Relaxed crystal structures

BaCoSiO4 (P63), relaxed in r2SCAN+U:
{"group": "P6_3", "cell": {"a": 5.244, "c": 8.874}, "sites": [["Ba", "2a", 0, 0, 0.25], ["Co", "2b", "1/3", "2/3", 0.0462], ["Si", "2b", "1/3", "2/3", 0.4478], ["O", "2b", "1/3", "2/3", 0.2648], ["O", "6c", 0.6851, 0.0467, 0.0036]]}

BaCoSiO4 (Cc), relaxed in r2SCAN+U:
{"group": "Cc", "cell": {"a": 5.213, "b": 9.231, "c": 8.756, "beta": 89.31}, "sites": [["Ba", "4a", 0, 0.0051, 0.25], ["Co", "4a", 0.0136, 0.3279, 0.0516], ["Si", "4a", 0.0182, 0.3313, 0.4496], ["O", "4a", 0.0873, 0.3102, 0.2689], ["O", "4a", 0.155, 0.5185, 0.0039], ["O", "4a", 0.6382, 0.3085, 0.0377], ["O", "4a", 0.2078, 0.1595, 0.9747]]}

BaYCo2O5 (P4/mmm), relaxed in r2SCAN+U:
{"group": "P4/mmm", "cell": {"a": 3.877, "c": 7.536}, "sites": [["Ba", "1a", 0, 0, 0], ["Y", "1b", 0, 0, 0.5], ["Co", "2h", 0.5, 0.5, 0.2621], ["O", "1c", 0.5, 0.5, 0], ["O", "4i", 0, 0.5, 0.3134]]}

BaCoSiO4 (R3), relaxed in r2SCAN+U:
{"group": "R3", "cell": {"a": 5.323, "c": 13.922}, "sites": [["Ba", "3a", 0, 0, 0.497], ["Co", "3a", 0, 0, 0.0051], ["Si", "3a", 0, 0, 0.2613], ["O", "3a", 0, 0, 0.145], ["O", "9b", 0.2905, 0.005, 0.3002]]}

BaBeCoO4 (P63), relaxed in r2SCAN+U:
{"group": "P6_3", "cell": {"a": 5.065, "c": 8.764}, "sites": [["Ba", "2a", 0, 0, 0.25], ["Co", "2b", "1/3", "2/3", 0.0459], ["Be", "2b", "1/3", "2/3", 0.437], ["O", "2b", "1/3", "2/3", 0.2501], ["O", "6c", 0.6555, 0.0202, -0.0091]]}

BaCoSi2O6 (P-421m), relaxed in r2SCAN+U:
{"group": "P-42_1m", "cell": {"a": 10.016, "c": 5.675}, "sites": [["Ba", "4e", 0.2504, 0.7504, 0.0005], ["Co", "4d", 0, 0, 0.2515], ["Si", "8f", 0.0056, 0.2783, 0.4947], ["O", "4e", 0.0986, 0.5986, 0.4912], ["O", "4e", 0.3418, 0.8418, 0.5026], ["O", "8f", 0.0111, 0.8026, 0.2514], ["O", "8f", 0.0141, 0.8028, 0.7365]]}

BaMgSi2O6 (P4/mmm), relaxed in r2SCAN+U:
{"group": "P4/mmm", "cell": {"a": 7.169, "c": 5.705}, "sites": [["Ba", "2e", 0, 0.5, 0.5], ["Mg", "2g", 0, 0, 0.2476], ["Si", "4j", 0.2761, 0.2761, 0], ["O", "8r", 0.194, 0.194, 0.241], ["O", "4n", 0.2368, 0.5, 0]]}

BaCoSiO4 (I-4), relaxed in r2SCAN+U:
{"group": "I-4", "cell": {"a": 5.535, "c": 7.605}, "sites": [["Ba", "2a", 0, 0, 0], ["Co", "2b", 0, 0, 0.5], ["Si", "2c", 0, 0.5, 0.25], ["O", "8g", 0.1159, 0.2805, 0.3655]]}

BaCoGeO4 (Cc), relaxed in r2SCAN+U:
{"group": "Cc", "cell": {"a": 5.397, "b": 9.301, "c": 8.866, "beta": 89.51}, "sites": [["Ba", "4a", 0, -0.0025, 0.25], ["Co", "4a", 0.0284, 0.3099, 0.0715], ["Ge", "4a", 0.0344, 0.3461, 0.4673], ["O", "4a", 0.1249, 0.2918, 0.2852], ["O", "4a", 0.1764, 0.4842, -0.0074], ["O", "4a", 0.6717, 0.2753, 0.0924], ["O", "4a", 0.2118, 0.1389, 0.9907]]}

BaCoAlO4 (Pm), relaxed in r2SCAN+U:
{"group": "Pm", "cell": {"a": 5.184, "b": 8.77, "c": 5.447, "beta": 120.74}, "sites": [["Ba", "1a", 0, 0, 0], ["Ba", "1b", 0.0355, 0.5, 0.0207], ["Co", "2c", 0.3594, 0.2999, 0.6763], ["Al", "2c", 0.6939, 0.1946, 0.3531], ["O", "1b", 0.3955, 0.5, 0.5951], ["O", "1a", 0.7289, 0, 0.3069], ["O", "2c", 0.6648, 0.2846, 0.0532], ["O", "2c", 1.006, 0.2559, 0.6771], ["O", "2c", 0.3666, 0.2101, 0.3748]]}

BaCoSiO4 (Pm), relaxed in r2SCAN+U:
{"group": "Pm", "cell": {"a": 5.274, "b": 8.724, "c": 5.388, "beta": 121.27}, "sites": [["Ba", "1a", -0.0204, 0, -0.014], ["Ba", "1b", 0, 0.5, 0], ["Co", "2c", 0.3477, 0.2947, 0.6619], ["Si", "2c", 0.6936, 0.1871, 0.353], ["O", "1b", 0.3905, 0.5, 0.5844], ["O", "1a", 0.7729, 0, 0.3582], ["O", "2c", 0.6796, 0.2531, 0.0661], ["O", "2c", 0.97, 0.2544, 0.6526], ["O", "2c", 0.387, 0.1935, 0.352]]}

BaCoSiO4 (P1), relaxed in r2SCAN+U:
{"group": "P1", "cell": {"a": 5.326, "b": 5.24, "c": 8.789, "alpha": 90.59, "beta": 89.75, "gamma": 120.52}, "sites": [["Ba", "1a", 0, 0, 0.25], ["Ba", "1a", -0.0099, -0.0019, 0.7533], ["Co", "1a", 0.3368, 0.6406, 0.0648], ["Co", "1a", 0.6359, 0.3176, 0.5629], ["Si", "1a", 0.6804, 0.3183, 0.9581], ["Si", "1a", 0.3047, 0.6456, 0.4605], ["O", "1a", 0.4125, 0.6533, 0.2853], ["O", "1a", 0.758, 0.3675, 0.7771], ["O", "1a", 0.6704, 0.0109, 0.0016], ["O", "1a", 0.9486, 0.5938, 0.0488], ["O", "1a", 0.3695, 0.298, 0.9944], ["O", "1a", 0.2831, 0.9404, 0.5006], ["O", "1a", -0.0171, 0.3471, 0.4741], ["O", "1a", 0.5364, 0.6294, 0.5741]]}

Ba2CoInO5 (Imma), relaxed in r2SCAN+U:
{"group": "Imma", "cell": {"a": 5.95, "b": 15.654, "c": 6.067}, "sites": [["Ba", "8h", 0, 0.1208, 0.4968], ["Co", "4e", 0, 0.25, 0.0523], ["In", "4a", 0, 0, 0], ["O", "4c", 0.25, 0.25, 0.25], ["O", "8g", 0.25, 0.0118, 0.25], ["O", "8h", 0, 0.1441, 0.9355]]}

BaCoSiO4 (Cc), relaxed in PBEsol:
{"group": "Cc", "cell": {"a": 5.172, "b": 9.164, "c": 8.658, "beta": 89.11}, "sites": [["Ba", "4a", 0, 0.0055, 0.25], ["Co", "4a", 0.015, 0.3278, 0.0523], ["Si", "4a", 0.0201, 0.3316, 0.4512], ["O", "4a", 0.0929, 0.3074, 0.2682], ["O", "4a", 0.1588, 0.5157, 0.0045], ["O", "4a", 0.6422, 0.3085, 0.0426], ["O", "4a", 0.2057, 0.1582, 0.9771]]}
